Relaxed crystal structures

Zn2Pt2GeO8 (C2/m), relaxed in r2SCAN:
{"group": "C2/m", "cell": {"a": 10.453, "b": 6.063, "c": 5.788, "beta": 127.28}, "sites": [["Ge", "2b", 0, 0.5, 0], ["Pt", "4e", 0.25, 0.25, 0], ["Zn", "4i", 0.1027, 0, 0.3211], ["O", "4i", 0.7407, 0, 0.2236], ["O", "4i", 0.2498, 0, 0.2254], ["O", "8j", 0.9895, 0.2783, 0.2167]]}

Zn2PdPt2O8 (C2/m), relaxed in r2SCAN:
{"group": "C2/m", "cell": {"a": 10.604, "b": 6.165, "c": 5.775, "beta": 127.91}, "sites": [["Pd", "2b", 0, 0.5, 0], ["Pt", "4e", 0.25, 0.25, 0], ["Zn", "4i", 0.1031, 0, 0.3135], ["O", "4i", 0.7412, 0, 0.2207], ["O", "4i", 0.2503, 0, 0.2236], ["O", "8j", 0.9886, 0.267, 0.2301]]}

Zn2Mn2GeO8 (C2/m), relaxed in r2SCAN:
{"group": "C2/m", "cell": {"a": 10.07, "b": 5.746, "c": 5.698, "beta": 124.65}, "sites": [["Ge", "2b", 0, 0.5, 0], ["Mn", "4e", 0.25, 0.25, 0], ["Zn", "4i", 0.1115, 0, 0.3445], ["O", "4i", 0.7426, 0, 0.2253], ["O", "4i", 0.2492, 0, 0.2107], ["O", "8j", 0.9764, 0.2717, 0.2047]]}

CuZn2Sb2O8 (C2/m), relaxed in r2SCAN:
{"group": "C2/m", "cell": {"a": 10.759, "b": 6.14, "c": 5.789, "beta": 125.81}, "sites": [["Cu", "2b", 0, 0.5, 0], ["Sb", "4e", 0.25, 0.25, 0], ["Zn", "4i", 0.0931, 0, 0.3176], ["O", "4i", 0.7753, 0, 0.2564], ["O", "4i", 0.2506, 0, 0.2318], ["O", "8j", 0.9701, 0.2668, 0.1957]]}

Zn2Mn2GeO8 (C2/m), relaxed in r2SCAN:
{"group": "C2/m", "cell": {"a": 9.779, "b": 5.663, "c": 4.914, "beta": 101.98}, "sites": [["Ge", "2c", 0, 0, 0.5], ["Mn", "4g", 0, 0.2571, 0], ["Zn", "4i", 0.7087, 0, 0.6015], ["O", "8j", 0.1144, 0.2271, 0.3678], ["O", "4i", 0.1, 0, 0.8687], ["O", "4i", 0.605, 0, 0.9006]]}

Zn2Pt2SnO8 (Pnnm), relaxed in r2SCAN:
{"group": "Pnnm", "cell": {"a": 21.34, "b": 4.74, "c": 3.153}, "sites": [["Sn", "2a", 0, 0, 0], ["Pt", "4g", 0.1266, 0.0302, 0.5], ["Zn", "4g", 0.2142, 0.5684, 0], ["O", "4g", 0.0898, 0.8138, 0], ["O", "4g", 0.0417, 0.2209, 0.5], ["O", "4g", 0.1601, 0.2441, 0], ["O", "4g", 0.2092, 0.8153, 0.5]]}

Zn2Pt2SnO8 (Pnnm), no spin, relaxed in r2SCAN:
{"group": "Pnnm", "cell": {"a": 19.441, "b": 4.757, "c": 3.178}, "sites": [["Sn", "2a", 0, 0, 0], ["Pt", "4g", 0.1175, 0.5076, 0.5], ["Zn", "4g", 0.21, 0.0464, 0], ["O", "4g", 0.0866, 0.2716, 0], ["O", "4g", 0.0362, 0.7707, 0.5], ["O", "4g", 0.1512, 0.7235, 0], ["O", "4g", 0.206, 0.286, 0.5]]}

Zn2Pt2SnO8 (Pnnm), relaxed in r2SCAN:
{"group": "Pnnm", "cell": {"a": 19.445, "b": 4.756, "c": 3.177}, "sites": [["Sn", "2a", 0, 0, 0], ["Pt", "4g", 0.1175, 0.5076, 0.5], ["Zn", "4g", 0.21, 0.0464, 0], ["O", "4g", 0.0867, 0.2715, 0], ["O", "4g", 0.0362, 0.7707, 0.5], ["O", "4g", 0.1512, 0.7238, 0], ["O", "4g", 0.206, 0.2862, 0.5]]}

Zn2Pt2SnO8 (Pnnm), relaxed in HSEsol:
{"group": "Pnnm", "cell": {"a": 19.288, "b": 4.71, "c": 3.139}, "sites": [["Sn", "2a", 0, 0, 0], ["Pt", "4g", 0.1173, 0.5079, 0.5], ["Zn", "4g", 0.2104, 0.0448, 0], ["O", "4g", 0.0852, 0.2774, 0], ["O", "4g", 0.0371, 0.7727, 0.5], ["O", "4g", 0.1516, 0.7206, 0], ["O", "4g", 0.205, 0.2865, 0.5]]}

Zn2Pt2HfO8 (Pnnm), relaxed in r2SCAN:
{"group": "Pnnm", "cell": {"a": 19.663, "b": 4.752, "c": 3.184}, "sites": [["Hf", "2a", 0, 0, 0], ["Pt", "4g", 0.1185, 0.5089, 0.5], ["Zn", "4g", 0.2117, 0.044, 0], ["O", "4g", 0.0837, 0.2844, 0], ["O", "4g", 0.0395, 0.7772, 0.5], ["O", "4g", 0.1538, 0.7204, 0], ["O", "4g", 0.2054, 0.2819, 0.5]]}

PbZn2Pt2O8 (Pnnm), relaxed in r2SCAN:
{"group": "Pnnm", "cell": {"a": 19.558, "b": 4.842, "c": 3.213}, "sites": [["Pb", "2a", 0, 0, 0], ["Pt", "4g", 0.1207, 0.5213, 0.5], ["Zn", "4g", 0.2075, 0.068, 0], ["O", "4g", 0.0953, 0.2824, 0], ["O", "4g", 0.0348, 0.742, 0.5], ["O", "4g", 0.1491, 0.7442, 0], ["O", "4g", 0.2094, 0.3081, 0.5]]}

Zn2Pt2SnO8 (Cmc21), relaxed in r2SCAN:
{"group": "Cmc2_1", "cell": {"a": 6.182, "b": 10.692, "c": 9.101}, "sites": [["Sn", "4a", 0, 0.1583, 0.25], ["Pt", "8b", 0.2482, 0.9113, 0.2505], ["Zn", "4a", 0, 0.338, 0.9097], ["Zn", "4a", 0, 0.3395, 0.5473], ["O", "4a", 0, 0.9856, 0.3608], ["O", "4a", 0, 0.3325, 0.1372], ["O", "4a", 0, 0.4792, 0.3726], ["O", "8b", 0.7289, 0.7542, 0.3767], ["O", "4a", 0, 0.1634, 0.6378], ["O", "8b", 0.246, 0.9258, 0.6407]]}

Zn2Pt2SnO8 (C2/m), relaxed in r2SCAN:
{"group": "C2/m", "cell": {"a": 9.813, "b": 6.061, "c": 5.288, "beta": 101.83}, "sites": [["Sn", "2c", 0, 0, 0.5], ["Pt", "4g", 0, 0.2524, 0], ["Zn", "4i", 0.6966, 0, 0.5849], ["O", "8j", 0.1237, 0.2329, 0.3604], ["O", "4i", 0.1057, 0, 0.8766], ["O", "4i", 0.6048, 0, 0.8809]]}

Zn2Pt2SnO8 (P-1), no spin, relaxed in r2SCAN:
{"group": "P-1", "cell": {"a": 5.254, "b": 6.238, "c": 5.305, "alpha": 90.07, "beta": 104.7, "gamma": 68.92}, "sites": [["Sn", "1b", 0, 0, 0.5], ["Pt", "2i", -0.0027, 0.2534, 0.0016], ["Zn", "2i", 0.344, 0.3814, 0.5957], ["O", "2i", 0.222, 0.1707, 0.3771], ["O", "2i", 0.2464, 0.6857, 0.38], ["O", "2i", 0.2111, 0.9382, 0.8965], ["O", "2i", 0.2199, 0.432, 0.9124]]}

Zn2Pt2SnO8 (P43212), relaxed in r2SCAN:
{"group": "P4_32_12", "cell": {"a": 8.614, "c": 8.386}, "sites": [["Zn", "8b", 0.7373, 0.0027, 0.121], ["Sn", "4a", 0.6013, 0.6013, 0], ["Pt", "8b", 0.3674, 0.8734, 0.9933], ["O", "8b", 0.6055, 0.8567, 0.984], ["O", "8b", 0.1068, 0.3704, 0.9947], ["O", "8b", 0.1364, 0.8703, 0.0093], ["O", "8b", 0.3728, 0.6385, 0.0139]]}

Zn2Pt2SnO8 (Pm), relaxed in r2SCAN:
{"group": "Pm", "cell": {"a": 4.749, "b": 3.164, "c": 19.496, "beta": 90.26}, "sites": [["Zn", "1a", 0, 0, 0], ["Zn", "1a", 0.0776, 0, 0.591], ["Zn", "1b", 0.4936, 0.5, 0.0758], ["Zn", "1b", 0.5768, 0.5, 0.5122], ["Pt", "1a", 0.0385, 0, 0.4186], ["Pt", "1a", 0.0378, 0, 0.795], ["Pt", "1b", 0.5346, 0.5, 0.9052], ["Pt", "1b", 0.5413, 0.5, 0.6847], ["Sn", "1a", 0.0231, 0, 0.178], ["Sn", "1b", 0.5294, 0.5, 0.301], ["O", "1a", 0.251, 0, 0.0851], ["O", "1a", 0.2946, 0, 0.7114], ["O", "1a", 0.2991, 0, 0.3378], ["O", "1a", 0.3196, 0, 0.9401], ["O", "1a", 0.7477, 0, 0.2607], ["O", "1a", 0.7558, 0, 0.6498], ["O", "1a", 0.7813, 0, 0.8785], ["O", "1a", 0.8173, 0, 0.507], ["O", "1b", 0.2546, 0.5, 0.453], ["O", "1b", 0.2558, 0.5, 0.2168], ["O", "1b", 0.2785, 0.5, 0.8229], ["O", "1b", 0.3187, 0.5, 0.5956], ["O", "1b", 0.7579, 0.5, 0.9942], ["O", "1b", 0.7974, 0.5, 0.7671], ["O", "1b", 0.8036, 0.5, 0.1392], ["O", "1b", 0.8039, 0.5, 0.3864]]}
